Relaxed surfaces of Co3Fe7Al10 (P4/mmm)

Miller indices refer to the conventional cell with roughly a = 2.8 Å, c = 31.9 Å. A slab's termination, or an adsorbate's site, needn't be the most stable one. Unless it was free, the lattice is the bulk crystal's, which may come from another functional.

A (110) slab (60 Al, 18 Co and 42 Fe atoms), relaxed in r2SCAN:
120
Lattice="3.9064 0 0 0 31.9993 0 0 0 23.9061" pbc="T T F"
Al 1.953 1.471 6.919
Al 1.953 30.528 6.919
Co 0 0 6.991
Co 0 2.937 7.014
Al 1.953 4.372 6.954
Fe 0 6.015 7.047
Al 1.953 7.654 7.037
Al 1.953 24.345 7.037
Fe 0 25.984 7.047
Al 1.953 27.627 6.954
Co 0 29.062 7.014
Al 1.953 10.961 7.068
Al 1.953 14.319 7.065
Al 1.953 17.681 7.065
Al 1.953 21.039 7.068
Fe 0 9.28 7.174
Fe 0 12.635 7.194
Fe 0 16 7.196
Fe 0 19.364 7.194
Fe 0 22.72 7.174
Al 0 1.447 8.941
Al 0 30.552 8.941
Co 1.953 0 8.98
Co 1.953 2.888 9.004
Al 0 4.31 8.998
Fe 1.953 5.977 9.021
Fe 1.953 26.022 9.021
Al 0 27.689 8.998
Co 1.953 29.111 9.004
Al 0 7.624 9.07
Fe 1.953 9.301 9.063
Al 0 10.965 9.061
Fe 1.953 12.646 9.053
Al 0 14.321 9.054
Fe 1.953 16 9.051
Al 0 17.678 9.054
Fe 1.953 19.353 9.053
Al 0 21.034 9.061
Fe 1.953 22.699 9.063
Al 0 24.375 9.07
Co 0 0 10.957
Al 1.953 1.435 10.951
Co 0 2.869 10.969
Al 1.953 4.322 10.967
Fe 0 5.965 10.978
Al 1.953 7.621 10.982
Fe 0 9.301 10.994
Al 1.953 10.975 10.985
Fe 0 12.65 10.987
Al 1.953 14.324 10.984
Fe 0 16 10.985
Al 1.953 17.675 10.984
Fe 0 19.349 10.987
Al 1.953 21.025 10.985
Fe 0 22.699 10.994
Al 1.953 24.378 10.982
Fe 0 26.034 10.978
Al 1.953 27.677 10.967
Co 0 29.13 10.969
Al 1.953 30.564 10.951
Co 1.953 2.869 12.939
Al 0 4.322 12.941
Fe 1.953 5.965 12.929
Al 0 7.622 12.924
Fe 1.953 9.301 12.912
Al 0 10.975 12.92
Fe 1.953 12.651 12.916
Al 0 14.325 12.918
Fe 1.953 16 12.916
Al 0 17.675 12.918
Fe 1.953 19.349 12.916
Al 0 21.024 12.92
Fe 1.953 22.698 12.912
Al 0 24.377 12.924
Fe 1.953 26.034 12.929
Al 0 27.677 12.941
Co 1.953 29.13 12.939
Co 1.953 0 12.952
Al 0 1.435 12.958
Al 0 30.564 12.958
Al 1.953 7.626 14.836
Fe 0 9.303 14.843
Al 1.953 10.968 14.844
Al 1.953 14.323 14.848
Al 1.953 17.676 14.848
Al 1.953 21.032 14.844
Fe 0 22.696 14.843
Al 1.953 24.373 14.836
Co 0 0 14.93
Co 0 2.889 14.904
Al 1.953 4.311 14.909
Fe 0 5.979 14.886
Fe 0 12.648 14.851
Fe 0 16 14.851
Fe 0 19.351 14.851
Fe 0 26.021 14.886
Al 1.953 27.688 14.909
Co 0 29.11 14.904
Al 1.953 1.447 14.968
Al 1.953 30.552 14.968
Fe 1.953 9.283 16.73
Fe 1.953 12.64 16.71
Fe 1.953 16 16.708
Fe 1.953 19.36 16.71
Fe 1.953 22.717 16.73
Al 0 10.964 16.836
Al 0 14.321 16.839
Al 0 17.678 16.839
Al 0 21.035 16.836
Co 1.953 0 16.919
Co 1.953 2.94 16.894
Fe 1.953 6.018 16.859
Al 0 7.658 16.869
Al 0 24.342 16.869
Fe 1.953 25.981 16.859
Co 1.953 29.059 16.894
Al 0 1.472 16.99
Al 0 4.374 16.953
Al 0 27.625 16.953
Al 0 30.527 16.99

A (001) slab (20 Al, 6 Co and 14 Fe atoms), relaxed in r2SCAN with the first 24 atoms held:
40
Lattice="3.9064 0 0 0 3.9064 0 0 0 44.4798" pbc="T T F"
Al 1.953 0 13.712
Al 0 1.953 13.712
Fe 0 0 15.371
Fe 1.953 1.953 15.371
Al 1.953 0 17.033
Al 0 1.953 17.033
Fe 0 0 18.693
Fe 1.953 1.953 18.693
Al 1.953 0 20.355
Al 0 1.953 20.355
Fe 0 0 22.01
Fe 1.953 1.953 22.01
Al 1.953 0 23.658
Al 0 1.953 23.658
Co 0 0 25.13
Co 1.953 1.953 25.13
Al 1.953 0 26.586
Al 0 1.953 26.586
Co 0 0 28.051
Co 1.953 1.953 28.051
Al 1.953 0 29.516
Al 0 1.953 29.516
Co 0 0 30.972
Co 1.953 1.953 30.972
Al 1.953 0 7.086
Al 0 1.953 7.086
Fe 0 0 8.715
Fe 1.953 1.953 8.715
Al 1.953 0 10.396
Al 0 1.953 10.396
Fe 0 0 12.044
Fe 1.953 1.953 12.044
Al 1.953 0 32.443
Al 0 1.953 32.443
Fe 0 0 34.09
Fe 1.953 1.953 34.09
Al 1.953 0 35.749
Al 0 1.953 35.749
Fe 0 0 37.465
Fe 1.953 1.953 37.465

A (112) slab (60 Al, 18 Co and 42 Fe atoms), relaxed in r2SCAN:
120
Lattice="3.9064 0 0 0 32.2369 0 0 0 25.6992" pbc="T T F"
Al 1.953 24.172 7.213
Fe 1.953 9.228 7.278
Al 0 10.9 7.301
Fe 0 25.757 7.43
Al 1.953 27.386 7.437
Co 0 28.81 7.641
Fe 1.953 12.432 7.719
Al 1.953 30.26 7.689
Al 0 14.056 7.77
Co 0 31.708 7.923
Al 1.953 0.938 8.006
Fe 1.953 15.683 8.141
Al 0 17.357 8.235
Co 0 2.374 8.253
Al 1.953 3.817 8.364
Fe 1.953 19.007 8.562
Al 0 20.64 8.608
Fe 0 5.432 8.682
Al 1.953 7.056 8.793
Fe 0 8.726 8.931
Fe 1.953 22.199 8.876
Al 0 23.822 9.064
Al 1.953 10.484 9.333
Fe 1.953 25.525 9.337
Al 0 27.211 9.454
Fe 0 12.127 9.578
Co 1.953 28.627 9.622
Al 0 30.062 9.709
Al 1.953 13.793 9.784
Co 1.953 31.496 9.898
Al 0 0.704 10.015
Fe 0 15.445 9.988
Co 1.953 2.126 10.233
Al 1.953 17.104 10.207
Al 0 3.544 10.37
Fe 0 18.756 10.429
Fe 1.953 5.215 10.585
Al 1.953 20.417 10.65
Al 0 6.87 10.78
Fe 0 22.035 10.859
Fe 1.953 8.529 10.965
Al 1.953 23.679 11.059
Al 0 10.18 11.217
Fe 0 25.32 11.218
Al 1.953 26.967 11.414
Fe 1.953 11.858 11.456
Co 0 28.42 11.566
Al 0 13.53 11.681
Al 1.953 29.851 11.705
Fe 1.953 15.187 11.899
Co 0 31.281 11.86
Al 1.953 0.476 12.009
Al 0 16.846 12.112
Co 0 1.903 12.179
Al 1.953 3.357 12.336
Fe 1.953 18.505 12.342
Fe 0 4.996 12.506
Al 0 20.167 12.567
Al 1.953 6.632 12.713
Fe 1.953 21.817 12.792
Fe 0 8.291 12.907
Al 0 23.476 12.986
Al 1.953 9.941 13.132
Fe 1.953 25.112 13.193
Fe 0 11.603 13.356
Al 0 26.751 13.363
Co 1.953 28.205 13.519
Al 1.953 13.262 13.586
Al 0 29.632 13.69
Fe 0 14.921 13.799
Co 1.953 31.064 13.839
Al 0 0.257 13.994
Al 1.953 16.578 14.018
Co 1.953 1.688 14.132
Fe 0 18.249 14.242
Al 0 3.141 14.285
Fe 1.953 4.788 14.48
Al 1.953 19.927 14.482
Al 0 6.429 14.64
Fe 0 21.579 14.734
Fe 1.953 8.073 14.84
Al 1.953 23.238 14.919
Al 0 9.691 15.049
Fe 0 24.893 15.114
Fe 1.953 11.352 15.27
Al 1.953 26.564 15.329
Al 0 13.004 15.492
Co 0 27.982 15.466
Fe 1.953 14.663 15.711
Al 1.953 29.404 15.684
Co 0 30.849 15.801
Al 0 16.315 15.915
Al 1.953 0.046 15.99
Co 0 1.481 16.076
Fe 1.953 17.981 16.12
Al 1.953 2.897 16.245
Fe 0 4.583 16.362
Al 0 19.624 16.365
Al 1.953 6.286 16.635
Fe 0 7.909 16.823
Fe 1.953 21.381 16.768
Al 0 23.052 16.906
Fe 1.953 24.676 17.016
Al 1.953 9.468 17.091
Fe 0 11.101 17.137
Al 0 26.292 17.335
Co 1.953 27.734 17.445
Al 1.953 12.751 17.463
Fe 0 14.425 17.558
Al 0 29.17 17.693
Co 1.953 30.637 17.776
Al 1.953 16.052 17.929
Fe 0 17.676 17.979
Al 0 32.085 18.01
Co 1.953 1.298 18.058
Al 0 2.722 18.262
Fe 1.953 4.35 18.269
Al 1.953 19.207 18.398
Fe 0 20.88 18.421
Al 0 5.936 18.486
